Relaxed surfaces of Cu26Na3 (Cmcm)

Miller indices refer to the conventional cell with roughly a = 3.5 Å, b = 128.0 Å, c = 3.5 Å. A slab's termination, or an adsorbate's site, needn't be the most stable one. Unless it was free, the lattice is the bulk crystal's, which may come from another functional.

A (010) slab (52 Cu and 6 Na atoms), relaxed in r2SCAN+rVV10 with the first 51 atoms held:
58
Lattice="3.5495 0 0 0 3.5493 0 0 0 75.7449" pbc="T T F"
Cu 0 0.887 13.364
Cu 1.775 2.662 13.364
Cu 1.775 0.887 15.154
Cu 0 2.662 15.155
Cu 0 0.887 16.942
Cu 1.775 2.662 16.942
Cu 1.775 0.887 18.73
Cu 0 2.662 18.731
Cu 0 0.887 20.518
Cu 1.775 2.662 20.518
Cu 1.775 0.887 22.306
Cu 0 2.662 22.306
Cu 0 0.887 24.095
Cu 1.775 2.662 24.095
Cu 1.775 0.887 25.883
Cu 0 2.662 25.883
Cu 0 0.887 27.671
Cu 1.775 2.662 27.671
Cu 1.775 0.887 29.46
Cu 0 2.662 29.46
Cu 0 0.887 31.248
Cu 1.775 2.662 31.248
Cu 1.775 0.887 33.036
Cu 0 2.662 33.036
Cu 0 0.887 34.824
Cu 1.775 2.662 34.824
Cu 1.775 0.887 36.612
Cu 0 2.662 36.612
Cu 0 0.887 38.401
Cu 1.775 2.662 38.4
Cu 1.775 0.887 40.189
Cu 0 2.662 40.189
Cu 0 0.887 41.978
Cu 1.775 2.662 41.977
Cu 1.775 0.887 43.765
Cu 0 2.662 43.765
Cu 0 0.887 45.553
Cu 1.775 2.662 45.553
Cu 1.775 0.887 47.342
Cu 0 2.662 47.342
Cu 0 0.887 49.129
Cu 1.775 2.662 49.129
Cu 1.775 0.887 50.919
Cu 0 2.662 50.919
Cu 0 0.887 52.711
Cu 1.775 2.662 52.711
Cu 1.775 0.887 54.478
Cu 0 2.662 54.478
Na 0 0.887 56.874
Na 1.775 2.662 59.826
Na 0 0.887 62.665
Na 0 2.662 7.464
Cu 0 0.887 9.801
Cu 1.775 2.662 9.801
Cu 1.775 0.887 11.57
Cu 0 2.662 11.572
Na 1.775 2.662 65.534
Na 0 0.887 68.32

A (041) slab (156 Cu and 18 Na atoms), relaxed in r2SCAN+rVV10 with the first 100 atoms held:
174
Lattice="3.5495 0 0 -1.7747 64.2706 0 0 0 29.1023" pbc="T T F"
Cu 1.775 2.568 11.609
Cu 1.775 18.761 11.595
Cu 0 50.647 11.623
Na 1.775 33.444 11.749
Cu 0 0.79 11.807
Cu 0 16.981 11.793
Cu 1.775 48.87 11.82
Cu 1.775 15.205 11.99
Cu 0 47.093 12.018
Cu 0 63.284 12.004
Cu 0 13.427 12.188
Cu 1.775 45.314 12.216
Cu 1.775 61.507 12.202
Cu 1.775 11.65 12.385
Na 1.775 27.809 12.375
Cu 0 43.533 12.414
Cu 0 59.729 12.399
Cu 0 9.874 12.583
Cu 1.775 41.777 12.609
Cu 1.775 57.952 12.597
Cu 1.775 8.096 12.78
Cu 0 56.175 12.794
Cu 0 6.318 12.978
Cu 0 22.494 12.966
Cu 1.775 54.397 12.992
Cu 1.775 4.541 13.175
Cu 1.775 20.738 13.161
Na 0 36.462 13.199
Cu 0 52.62 13.189
Cu 0 2.764 13.373
Cu 0 18.957 13.359
Cu 1.775 50.843 13.387
Cu 1.775 0.987 13.57
Cu 1.775 17.178 13.557
Cu 0 49.066 13.584
Cu 0 15.401 13.754
Na 0 30.827 13.826
Cu 1.775 47.29 13.782
Cu 1.775 63.48 13.768
Cu 1.775 13.623 13.952
Cu 0 45.51 13.979
Cu 0 61.703 13.965
Cu 0 11.846 14.149
Cu 1.775 43.729 14.177
Cu 1.775 59.925 14.163
Cu 1.775 10.069 14.347
Cu 0 41.973 14.372
Cu 0 58.148 14.36
Cu 0 8.292 14.544
Na 0 25.071 14.465
Na 1.775 39.592 14.637
Cu 1.775 56.371 14.558
Cu 1.775 6.514 14.742
Cu 1.775 22.69 14.73
Cu 0 54.593 14.756
Cu 0 4.737 14.939
Cu 0 20.934 14.925
Cu 1.775 52.816 14.953
Cu 1.775 2.96 15.137
Cu 1.775 19.153 15.123
Cu 0 51.039 15.151
Cu 0 1.182 15.334
Cu 0 17.373 15.321
Na 1.775 33.836 15.277
Cu 1.775 49.262 15.348
Cu 1.775 15.597 15.518
Cu 0 47.485 15.546
Cu 0 63.676 15.532
Cu 0 13.819 15.716
Cu 1.775 45.706 15.743
Cu 1.775 61.899 15.729
Cu 1.775 12.042 15.913
Na 1.775 28.201 15.903
Cu 0 43.925 15.941
Cu 0 60.121 15.927
Cu 0 10.266 16.111
Cu 1.775 42.169 16.136
Cu 1.775 58.344 16.124
Cu 1.775 8.488 16.308
Cu 0 56.567 16.322
Cu 0 6.71 16.506
Cu 0 22.886 16.494
Cu 1.775 54.789 16.519
Cu 1.775 4.933 16.703
Cu 1.775 21.13 16.689
Na 0 36.854 16.727
Cu 0 53.012 16.717
Cu 0 3.156 16.901
Cu 0 19.349 16.887
Cu 1.775 51.235 16.914
Cu 1.775 1.379 17.098
Cu 1.775 17.57 17.084
Cu 0 49.458 17.112
Cu 0 15.793 17.282
Cu 1.775 47.682 17.309
Cu 1.775 63.872 17.296
Na 0 31.219 17.353
Cu 1.775 14.015 17.479
Cu 0 45.902 17.507
Cu 0 62.095 17.493
Na 0 24.04 7.29
Cu 1.775 21.792 7.841
Cu 0 20.094 7.922
Cu 1.775 18.337 8.097
Cu 0 16.571 8.285
Cu 1.775 14.799 8.485
Cu 0 13.03 8.682
Na 1.775 27.28 8.775
Cu 1.775 11.257 8.883
Cu 0 9.481 9.081
Cu 1.775 7.706 9.279
Cu 0 5.928 9.477
Cu 0 22.067 9.477
Cu 1.775 4.147 9.679
Cu 1.775 20.283 9.672
Cu 0 18.525 9.824
Cu 0 2.372 9.882
Cu 1.775 16.765 10.02
Cu 1.775 0.597 10.082
Cu 0 14.995 10.21
Na 0 30.365 10.259
Cu 1.775 63.092 10.279
Cu 1.775 13.226 10.41
Cu 0 61.314 10.477
Cu 0 11.448 10.608
Cu 1.775 59.538 10.674
Cu 1.775 9.675 10.805
Na 0 24.663 10.894
Cu 0 57.759 10.872
Cu 0 7.896 11.003
Cu 1.775 55.982 11.07
Cu 1.775 6.122 11.199
Cu 1.775 22.283 11.222
Cu 0 54.204 11.268
Cu 0 4.343 11.4
Cu 0 20.523 11.408
Cu 1.775 52.426 11.463
Cu 0 12.237 17.639
Cu 1.775 44.14 17.694
Cu 1.775 60.32 17.702
Cu 1.775 10.459 17.835
Cu 0 42.38 17.881
Cu 0 58.541 17.904
Cu 0 8.68 18.032
Cu 1.775 56.767 18.099
Cu 1.775 6.903 18.23
Na 1.775 39.999 18.208
Cu 0 54.987 18.298
Cu 0 5.125 18.428
Cu 1.775 53.215 18.495
Cu 1.775 3.348 18.625
Cu 0 51.437 18.692
Cu 0 1.571 18.823
Na 1.775 34.297 18.844
Cu 1.775 49.668 18.892
Cu 0 64.065 19.021
Cu 0 47.897 19.083
Cu 1.775 62.291 19.22
Cu 1.775 46.137 19.279
Cu 0 44.379 19.43
Cu 0 60.515 19.424
Cu 1.775 42.595 19.625
Cu 1.775 58.735 19.626
Cu 0 56.957 19.824
Cu 1.775 55.182 20.022
Cu 0 53.405 20.22
Na 0 37.383 20.327
Cu 1.775 51.633 20.42
Cu 0 49.864 20.617
Cu 1.775 48.092 20.817
Cu 0 46.325 21.005
Cu 1.775 44.568 21.18
Cu 0 42.871 21.261
Na 1.775 40.622 21.812

A (150) slab (156 Cu and 18 Na atoms), relaxed in r2SCAN+rVV10 with the first 108 atoms held:
174
Lattice="3.5493 0 0 0 64.4908 0 0 0 30.0858" pbc="T T F"
Cu 2.662 6.199 11.674
Cu 2.662 45.403 11.745
Cu 2.662 58.048 11.71
Cu 0.887 7.97 11.92
Cu 0.887 47.177 11.991
Cu 0.887 59.818 11.956
Cu 2.662 9.742 12.166
Cu 2.662 48.947 12.237
Cu 2.662 61.59 12.202
Na 2.662 36.337 12.277
Cu 0.887 11.513 12.412
Cu 0.887 63.361 12.448
Cu 0.887 50.719 12.483
Cu 2.662 0.641 12.694
Cu 2.662 13.284 12.658
Cu 2.662 52.49 12.729
Cu 0.887 2.412 12.94
Cu 0.887 15.055 12.904
Na 0.887 27.665 12.864
Cu 0.887 41.634 13.013
Cu 0.887 54.26 12.975
Cu 2.662 4.184 13.186
Cu 2.662 16.825 13.15
Cu 2.662 56.032 13.222
Cu 2.662 43.384 13.256
Cu 0.887 5.955 13.432
Cu 0.887 18.599 13.397
Cu 0.887 45.159 13.503
Cu 0.887 57.803 13.468
Cu 2.662 20.374 13.643
Na 0.887 33.281 13.645
Cu 2.662 7.726 13.678
Cu 2.662 46.932 13.749
Cu 2.662 59.574 13.714
Cu 0.887 9.498 13.924
Cu 0.887 22.124 13.886
Cu 0.887 48.703 13.995
Cu 0.887 61.346 13.96
Cu 2.662 11.269 14.17
Na 2.662 24.497 14.216
Cu 2.662 50.474 14.241
Cu 2.662 63.117 14.206
Cu 0.887 13.04 14.416
Na 0.887 39.017 14.441
Cu 0.887 0.397 14.452
Cu 0.887 52.245 14.487
Cu 2.662 2.168 14.698
Cu 2.662 14.811 14.662
Cu 2.662 54.016 14.733
Cu 2.662 41.39 14.771
Cu 0.887 3.94 14.944
Cu 0.887 16.582 14.908
Na 2.662 30.233 15.013
Cu 0.887 43.14 15.014
Cu 0.887 55.788 14.979
Cu 2.662 5.711 15.19
Cu 2.662 18.355 15.155
Cu 2.662 57.559 15.225
Cu 2.662 44.915 15.261
Cu 0.887 7.482 15.436
Cu 0.887 20.13 15.401
Cu 0.887 46.689 15.507
Cu 0.887 59.33 15.471
Cu 2.662 21.88 15.644
Cu 2.662 9.254 15.682
Cu 2.662 61.102 15.718
Na 2.662 35.849 15.793
Cu 2.662 48.459 15.753
Cu 0.887 11.024 15.928
Cu 0.887 50.23 15.999
Cu 0.887 62.873 15.964
Cu 2.662 0.153 16.21
Cu 2.662 12.795 16.174
Cu 2.662 52.001 16.245
Cu 0.887 14.567 16.42
Na 0.887 27.177 16.38
Cu 0.887 1.924 16.456
Cu 0.887 41.146 16.529
Cu 0.887 53.772 16.491
Cu 2.662 3.695 16.702
Cu 2.662 16.337 16.666
Cu 2.662 55.544 16.737
Cu 2.662 42.896 16.772
Cu 0.887 5.466 16.948
Cu 0.887 18.11 16.912
Cu 0.887 44.671 17.019
Cu 0.887 57.315 16.983
Cu 2.662 7.238 17.194
Cu 2.662 19.885 17.159
Na 0.887 32.792 17.16
Cu 2.662 59.086 17.229
Cu 2.662 46.444 17.265
Cu 0.887 9.009 17.44
Cu 0.887 21.636 17.402
Cu 0.887 48.214 17.511
Cu 0.887 60.857 17.475
Cu 2.662 10.78 17.686
Na 2.662 24.008 17.732
Cu 2.662 62.629 17.721
Cu 2.662 49.986 17.757
Cu 0.887 12.551 17.932
Cu 0.887 51.757 18.003
Cu 0.887 64.399 17.967
Cu 2.662 1.68 18.214
Cu 2.662 14.323 18.178
Cu 2.662 53.528 18.249
Cu 0.887 16.093 18.424
Cu 0.887 3.451 18.46
Na 0.887 40.242 7.295
Cu 2.662 42.479 7.907
Cu 0.887 44.173 8.037
Cu 2.662 45.923 8.26
Cu 0.887 47.683 8.496
Na 2.662 36.975 8.688
Cu 2.662 49.449 8.745
Cu 0.887 51.212 8.99
Cu 2.662 52.979 9.239
Cu 0.887 42.157 9.536
Cu 0.887 54.751 9.487
Cu 2.662 56.521 9.738
Cu 2.662 43.934 9.781
Cu 0.887 45.687 9.981
Cu 0.887 58.29 9.988
Na 0.887 33.867 10.087
Cu 2.662 47.441 10.225
Cu 2.662 60.059 10.237
Cu 0.887 49.206 10.463
Cu 0.887 61.828 10.484
Cu 2.662 50.969 10.712
Cu 2.662 63.6 10.729
Na 0.887 39.523 10.884
Cu 0.887 0.88 10.975
Cu 0.887 52.741 10.958
Cu 2.662 2.653 11.222
Cu 2.662 54.507 11.204
Cu 2.662 41.894 11.275
Cu 0.887 4.424 11.466
Na 2.662 30.771 11.461
Cu 0.887 43.647 11.51
Cu 0.887 56.279 11.453
Cu 0.887 55.302 18.457
Na 2.662 29.71 18.55
Cu 2.662 5.222 18.719
Cu 2.662 17.842 18.66
Cu 2.662 57.074 18.701
Cu 0.887 19.606 18.901
Cu 0.887 58.847 18.948
Cu 0.887 6.99 18.964
Cu 2.662 21.371 19.146
Cu 2.662 8.761 19.212
Cu 2.662 60.618 19.193
Cu 0.887 62.389 19.44
Cu 0.887 10.527 19.457
Cu 2.662 12.298 19.703
Cu 2.662 64.16 19.686
Cu 0.887 1.44 19.932
Na 0.887 26.62 19.905
Cu 0.887 14.057 19.952
Cu 2.662 3.207 20.181
Cu 2.662 15.816 20.192
Cu 0.887 4.978 20.433
Cu 0.887 17.565 20.426
Cu 2.662 19.323 20.637
Cu 2.662 6.75 20.683
Cu 0.887 8.52 20.93
Cu 0.887 21.092 20.881
Cu 2.662 10.288 21.177
Na 2.662 23.432 21.307
Cu 0.887 12.052 21.427
Cu 2.662 13.812 21.674
Cu 0.887 15.573 21.921
Cu 2.662 17.327 22.156
Cu 0.887 19.059 22.369
Cu 2.662 20.742 22.534

A (010) slab (52 Cu and 6 Na atoms), relaxed in r2SCAN+rVV10 with the first 54 atoms held:
58
Lattice="3.5495 0 0 0 3.5493 0 0 0 75.858" pbc="T T F"
Na 0 0.887 13.079
Na 1.775 2.662 16.032
Cu 1.775 0.887 18.427
Cu 0 2.662 18.427
Cu 0 0.887 20.194
Cu 1.775 2.662 20.194
Cu 1.775 0.887 21.986
Cu 0 2.662 21.986
Cu 0 0.887 23.776
Cu 1.775 2.662 23.777
Cu 1.775 0.887 25.564
Cu 0 2.662 25.564
Cu 0 0.887 27.352
Cu 1.775 2.662 27.353
Cu 1.775 0.887 29.14
Cu 0 2.662 29.14
Cu 0 0.887 30.928
Cu 1.775 2.662 30.928
Cu 1.775 0.887 32.717
Cu 0 2.662 32.717
Cu 0 0.887 34.505
Cu 1.775 2.662 34.505
Cu 1.775 0.887 36.293
Cu 0 2.662 36.293
Cu 0 0.887 38.082
Cu 1.775 2.662 38.081
Cu 1.775 0.887 39.87
Cu 0 2.662 39.87
Cu 0 0.887 41.658
Cu 1.775 2.662 41.658
Cu 1.775 0.887 43.446
Cu 0 2.662 43.446
Cu 0 0.887 45.234
Cu 1.775 2.662 45.234
Cu 1.775 0.887 47.022
Cu 0 2.662 47.022
Cu 0 0.887 48.811
Cu 1.775 2.662 48.811
Cu 1.775 0.887 50.599
Cu 0 2.662 50.599
Cu 0 0.887 52.387
Cu 1.775 2.662 52.387
Cu 1.775 0.887 54.175
Cu 0 2.662 54.175
Cu 0 0.887 55.964
Cu 1.775 2.662 55.964
Cu 1.775 0.887 57.75
Cu 0 2.662 57.751
Cu 0 0.887 59.541
Cu 1.775 2.662 59.541
Cu 1.775 0.887 61.333
Cu 0 2.662 61.333
Cu 0 0.887 63.1
Cu 1.775 2.662 63.1
Na 0 0.887 7.398
Na 1.775 2.662 10.222
Na 1.775 0.887 65.488
Na 0 2.662 68.372

A (010) slab (52 Cu and 6 Na atoms), relaxed in r2SCAN+rVV10:
58
Lattice="3.5495 0 0 0 3.5493 0 0 0 75.8673" pbc="T T F"
Na 0 2.662 7.592
Na 1.775 0.887 10.335
Na 0 2.662 13.207
Cu 0 0.887 15.596
Cu 1.775 2.662 15.596
Cu 1.775 0.887 17.36
Cu 0 2.662 17.36
Cu 0 0.887 19.151
Cu 1.775 2.662 19.151
Cu 1.775 0.887 20.942
Cu 0 2.662 20.943
Cu 0 0.887 22.732
Cu 1.775 2.662 22.732
Cu 1.775 0.887 24.523
Cu 0 2.662 24.523
Cu 0 0.887 26.311
Cu 1.775 2.662 26.311
Cu 1.775 0.887 28.099
Cu 0 2.662 28.099
Cu 0 0.887 29.887
Cu 1.775 2.662 29.887
Cu 1.775 0.887 31.675
Cu 0 2.662 31.675
Cu 0 0.887 33.463
Cu 1.775 2.662 33.463
Cu 1.775 0.887 35.252
Cu 0 2.662 35.251
Cu 0 0.887 37.04
Cu 1.775 2.662 37.039
Cu 1.775 0.887 38.828
Cu 0 2.662 38.828
Cu 0 0.887 40.616
Cu 1.775 2.662 40.616
Cu 1.775 0.887 42.404
Cu 0 2.662 42.404
Cu 0 0.887 44.192
Cu 1.775 2.662 44.192
Cu 1.775 0.887 45.98
Cu 0 2.662 45.98
Cu 0 0.887 47.769
Cu 1.775 2.662 47.769
Cu 1.775 0.887 49.556
Cu 0 2.662 49.556
Cu 0 0.887 51.345
Cu 1.775 2.662 51.345
Cu 1.775 0.887 53.135
Cu 0 2.662 53.135
Cu 0 0.887 54.925
Cu 1.775 2.662 54.925
Cu 1.775 0.887 56.716
Cu 0 2.662 56.716
Cu 0 0.887 58.507
Cu 1.775 2.662 58.507
Cu 1.775 0.887 60.271
Cu 0 2.662 60.271
Na 0 0.887 62.66
Na 1.775 2.662 65.533
Na 0 0.887 68.275

A (021) slab (156 Cu and 18 Na atoms), relaxed in r2SCAN+rVV10 with the first 83 atoms held:
174
Lattice="3.5495 0 0 -1.7747 63.9759 0 0 0 28.3596" pbc="T T F"
Cu 1.775 11.655 11.681
Cu 1.775 43.389 11.695
Cu 0 9.87 11.78
Cu 0 41.625 11.793
Cu 1.775 8.084 11.88
Na 1.775 39.233 11.926
Cu 0 6.298 11.979
Cu 1.775 4.513 12.078
Cu 0 2.727 12.177
Na 1.775 33.45 12.247
Cu 1.775 0.942 12.276
Cu 1.775 63.133 12.376
Cu 0 61.347 12.475
Na 1.775 27.789 12.562
Cu 1.775 59.562 12.574
Cu 0 57.776 12.673
Cu 1.775 55.991 12.772
Cu 0 22.45 12.859
Cu 0 54.205 12.872
Cu 1.775 20.686 12.957
Cu 1.775 52.42 12.971
Cu 0 18.896 13.056
Cu 0 50.634 13.07
Cu 1.775 17.109 13.155
Cu 1.775 48.849 13.169
Cu 0 15.324 13.255
Cu 0 47.064 13.268
Cu 1.775 13.538 13.354
Cu 1.775 45.277 13.368
Cu 0 11.753 13.453
Cu 0 43.487 13.467
Cu 1.775 9.968 13.552
Cu 1.775 41.723 13.565
Cu 0 8.182 13.651
Cu 0 4.611 13.85
Cu 1.775 6.396 13.751
Cu 1.775 2.825 13.949
Na 0 36.383 13.862
Cu 0 1.04 14.048
Cu 0 63.231 14.148
Na 0 30.723 14.176
Cu 1.775 61.445 14.247
Cu 0 59.66 14.346
Cu 1.775 57.874 14.445
Na 0 24.94 14.498
Cu 0 56.089 14.544
Cu 1.775 22.548 14.631
Cu 1.775 54.303 14.644
Cu 0 20.784 14.729
Cu 0 52.518 14.743
Cu 1.775 18.995 14.828
Cu 1.775 50.733 14.842
Cu 0 17.207 14.927
Cu 0 48.947 14.941
Cu 1.775 15.423 15.027
Cu 1.775 47.163 15.04
Cu 0 13.637 15.126
Cu 0 45.375 15.14
Cu 1.775 11.852 15.225
Cu 1.775 43.586 15.239
Cu 0 10.067 15.324
Cu 0 41.822 15.337
Cu 1.775 8.281 15.423
Cu 0 6.495 15.523
Na 1.775 39.43 15.47
Cu 1.775 4.71 15.622
Cu 0 2.924 15.721
Cu 1.775 1.139 15.82
Na 1.775 33.647 15.791
Cu 1.775 63.329 15.919
Cu 0 61.544 16.019
Na 1.775 27.986 16.106
Cu 1.775 59.758 16.118
Cu 0 57.973 16.217
Cu 1.775 56.187 16.316
Cu 0 22.647 16.403
Cu 0 54.402 16.416
Cu 1.775 20.882 16.501
Cu 1.775 52.617 16.515
Cu 0 19.093 16.6
Cu 0 50.831 16.614
Cu 1.775 17.306 16.699
Cu 1.775 49.045 16.713
Na 0 24.291 7.277
Cu 0 20.317 7.703
Cu 1.775 22.015 7.719
Cu 1.775 18.557 7.771
Cu 1.775 15.001 7.946
Cu 0 16.784 7.85
Cu 0 13.221 8.046
Cu 1.775 11.442 8.152
Cu 0 9.661 8.257
Cu 1.775 7.883 8.36
Cu 0 6.101 8.46
Cu 1.775 4.316 8.559
Cu 0 2.532 8.659
Cu 1.775 0.747 8.758
Na 1.775 27.47 8.934
Cu 1.775 62.938 8.857
Cu 0 61.152 8.957
Cu 1.775 59.367 9.056
Cu 0 57.581 9.156
Cu 1.775 55.796 9.255
Cu 0 22.201 9.362
Cu 0 54.012 9.354
Cu 0 18.641 9.509
Cu 1.775 20.402 9.463
Cu 0 50.443 9.549
Cu 1.775 52.227 9.453
Cu 1.775 16.873 9.593
Cu 1.775 48.661 9.65
Cu 0 15.098 9.678
Cu 1.775 13.324 9.781
Cu 0 46.877 9.753
Cu 0 11.541 9.888
Cu 1.775 45.102 9.859
Cu 1.775 9.766 9.993
Cu 0 43.349 9.96
Cu 0 7.98 10.094
Cu 1.775 41.641 10.108
Cu 1.775 6.198 10.192
Cu 0 4.411 10.292
Cu 1.775 2.629 10.39
Cu 0 0.843 10.49
Na 0 30.468 10.576
Cu 0 63.034 10.589
Cu 1.775 61.248 10.688
Cu 0 59.464 10.788
Na 0 24.724 10.905
Cu 1.775 57.677 10.886
Cu 0 55.893 10.987
Cu 1.775 22.326 11.107
Cu 1.775 54.106 11.085
Cu 0 20.549 11.2
Cu 0 52.324 11.184
Cu 1.775 18.754 11.297
Cu 1.775 50.537 11.284
Cu 0 16.981 11.379
Cu 0 48.759 11.38
Cu 1.775 15.206 11.472
Cu 1.775 46.975 11.488
Cu 0 13.431 11.567
Cu 0 45.194 11.593
Cu 0 15.519 16.759
Cu 0 47.274 16.821
Cu 1.775 13.736 16.859
Cu 1.775 45.504 16.918
Cu 0 11.949 16.957
Cu 0 43.741 16.98
Cu 1.775 10.163 17.056
Cu 1.775 41.94 17.085
Cu 0 8.377 17.155
Cu 1.775 6.592 17.255
Cu 0 4.806 17.354
Na 0 36.652 17.442
Cu 1.775 3.021 17.453
Cu 0 1.235 17.553
Cu 0 63.426 17.652
Na 0 30.944 17.753
Cu 1.775 61.64 17.751
Cu 1.775 58.068 17.949
Cu 0 59.855 17.85
Cu 0 56.283 18.048
Cu 1.775 54.499 18.148
Cu 0 52.712 18.247
Cu 1.775 50.93 18.348
Cu 0 49.156 18.451
Cu 1.775 47.375 18.561
Cu 0 42.14 18.732
Cu 1.775 43.837 18.734
Cu 0 45.602 18.655
Na 1.775 39.834 19.174
Na 1.775 33.919 19.364
Na 0 36.883 20.891

A (021) slab (156 Cu and 18 Na atoms), relaxed in r2SCAN+rVV10 with the first 85 atoms held:
174
Lattice="3.5495 0 0 -1.7747 63.9759 0 0 0 28.3843" pbc="T T F"
Cu 1.775 9.968 11.647
Cu 0 8.182 11.747
Cu 1.775 41.723 11.66
Cu 1.775 6.396 11.846
Cu 0 4.611 11.945
Cu 1.775 2.825 12.044
Na 0 36.383 11.957
Cu 0 1.04 12.143
Cu 0 63.231 12.243
Na 0 30.723 12.272
Cu 1.775 61.445 12.342
Cu 0 59.66 12.441
Cu 1.775 57.874 12.54
Na 0 24.94 12.593
Cu 0 56.089 12.64
Cu 1.775 22.548 12.726
Cu 1.775 54.303 12.739
Cu 0 20.784 12.824
Cu 0 52.518 12.838
Cu 1.775 18.995 12.923
Cu 1.775 50.733 12.937
Cu 0 17.207 13.023
Cu 0 48.947 13.036
Cu 1.775 15.423 13.122
Cu 1.775 47.163 13.135
Cu 0 13.637 13.221
Cu 0 45.375 13.235
Cu 1.775 11.852 13.32
Cu 1.775 43.586 13.334
Cu 0 10.067 13.419
Cu 0 41.822 13.432
Cu 1.775 8.281 13.519
Cu 0 6.495 13.618
Na 1.775 39.43 13.565
Cu 1.775 4.71 13.717
Cu 0 2.924 13.816
Cu 1.775 1.139 13.915
Na 1.775 33.647 13.887
Cu 1.775 63.329 14.015
Cu 0 61.544 14.114
Na 1.775 27.986 14.201
Cu 1.775 59.758 14.213
Cu 0 57.973 14.312
Cu 1.775 56.187 14.411
Cu 0 22.647 14.498
Cu 0 54.402 14.511
Cu 1.775 20.882 14.596
Cu 1.775 52.617 14.61
Cu 0 19.093 14.695
Cu 0 50.831 14.709
Cu 1.775 17.306 14.795
Cu 1.775 49.045 14.808
Cu 0 15.521 14.894
Cu 0 47.261 14.907
Cu 1.775 13.735 14.993
Cu 1.775 45.473 15.007
Cu 0 11.95 15.092
Cu 0 43.684 15.106
Cu 1.775 10.165 15.191
Cu 1.775 41.92 15.204
Cu 0 8.379 15.291
Cu 1.775 6.593 15.39
Cu 0 4.808 15.489
Na 0 36.58 15.501
Cu 1.775 3.022 15.588
Cu 0 1.237 15.687
Na 0 30.92 15.815
Cu 0 63.428 15.787
Cu 1.775 61.642 15.886
Cu 0 59.857 15.985
Na 0 25.137 16.137
Cu 1.775 58.071 16.084
Cu 0 56.286 16.183
Cu 1.775 22.745 16.27
Cu 1.775 54.5 16.283
Cu 0 20.981 16.368
Cu 0 52.715 16.382
Cu 1.775 19.192 16.467
Cu 1.775 50.93 16.481
Cu 0 17.404 16.566
Cu 0 49.144 16.58
Cu 1.775 15.619 16.666
Cu 1.775 47.36 16.679
Cu 0 13.834 16.765
Cu 0 45.572 16.779
Cu 0 22.072 7.546
Cu 0 18.639 7.64
Cu 1.774 20.381 7.573
Cu 1.774 16.872 7.722
Cu 0 15.095 7.814
Cu 1.775 13.316 7.911
Cu 0 11.536 8.016
Cu 1.775 9.756 8.121
Cu 0 7.977 8.225
Cu 1.775 6.196 8.327
Cu 0 4.413 8.427
Cu 1.775 2.629 8.527
Cu 0 0.844 8.626
Cu 0 63.035 8.725
Cu 1.775 61.25 8.825
Cu 0 59.465 8.924
Na -0.001 24.66 8.989
Cu 1.775 57.679 9.023
Cu 0 55.894 9.123
Cu 1.774 22.288 9.22
Cu 1.775 54.111 9.221
Cu 0 20.501 9.32
Cu 0 52.325 9.32
Cu 1.774 18.727 9.386
Cu 1.775 50.543 9.417
Cu 1.775 15.19 9.548
Cu 0 16.964 9.466
Cu 0 48.764 9.516
Cu 0 13.418 9.647
Cu 1.775 46.98 9.614
Cu 1.775 11.635 9.75
Cu 0 45.207 9.722
Cu 1.775 43.444 9.834
Cu 0 9.859 9.856
Na 1.775 39.39 9.918
Cu 1.775 8.077 9.961
Cu 0 41.749 10.011
Cu 0 6.295 10.059
Cu 1.775 4.51 10.16
Cu 0 2.726 10.258
Cu 1.775 0.94 10.357
Cu 1.775 63.132 10.457
Na 1.775 27.748 10.633
Cu 0 61.346 10.556
Cu 1.775 59.562 10.656
Cu 0 57.775 10.753
Cu 1.775 55.992 10.854
Cu 0 22.425 10.967
Cu 0 54.204 10.953
Cu 1.774 20.642 11.067
Cu 1.775 52.423 11.052
Cu 1.775 17.073 11.249
Cu 0 18.856 11.162
Cu 1.775 48.857 11.248
Cu 0 50.637 11.152
Cu 0 15.3 11.341
Cu 1.775 13.524 11.434
Cu 0 47.079 11.353
Cu 0 11.746 11.537
Cu 1.775 45.303 11.454
Cu 0 43.536 11.586
Cu 1.775 12.05 16.825
Cu 0 10.262 16.923
Cu 1.775 43.817 16.859
Cu 1.775 8.477 17.022
Cu 0 42.04 16.954
Cu 0 6.691 17.122
Cu 1.775 4.904 17.221
Na 1.775 39.653 17.16
Cu 0 3.12 17.32
Cu 1.775 1.333 17.419
Na 1.779 33.882 17.467
Cu 1.775 63.524 17.519
Cu 0 61.738 17.618
Cu 1.775 59.954 17.717
Na 1.776 28.184 17.759
Cu 0 58.167 17.816
Cu 1.775 56.382 17.916
Cu 0 54.596 18.015
Cu 1.775 52.811 18.114
Cu 0 51.025 18.215
Cu 1.775 49.245 18.312
Cu 0 47.462 18.414
Cu 1.775 45.692 18.518
Cu 1.775 42.238 18.629
Cu 0 43.939 18.607
Na 0.003 36.841 19.097
Na 0.002 31.118 19.398
Na 1.778 34.091 20.952
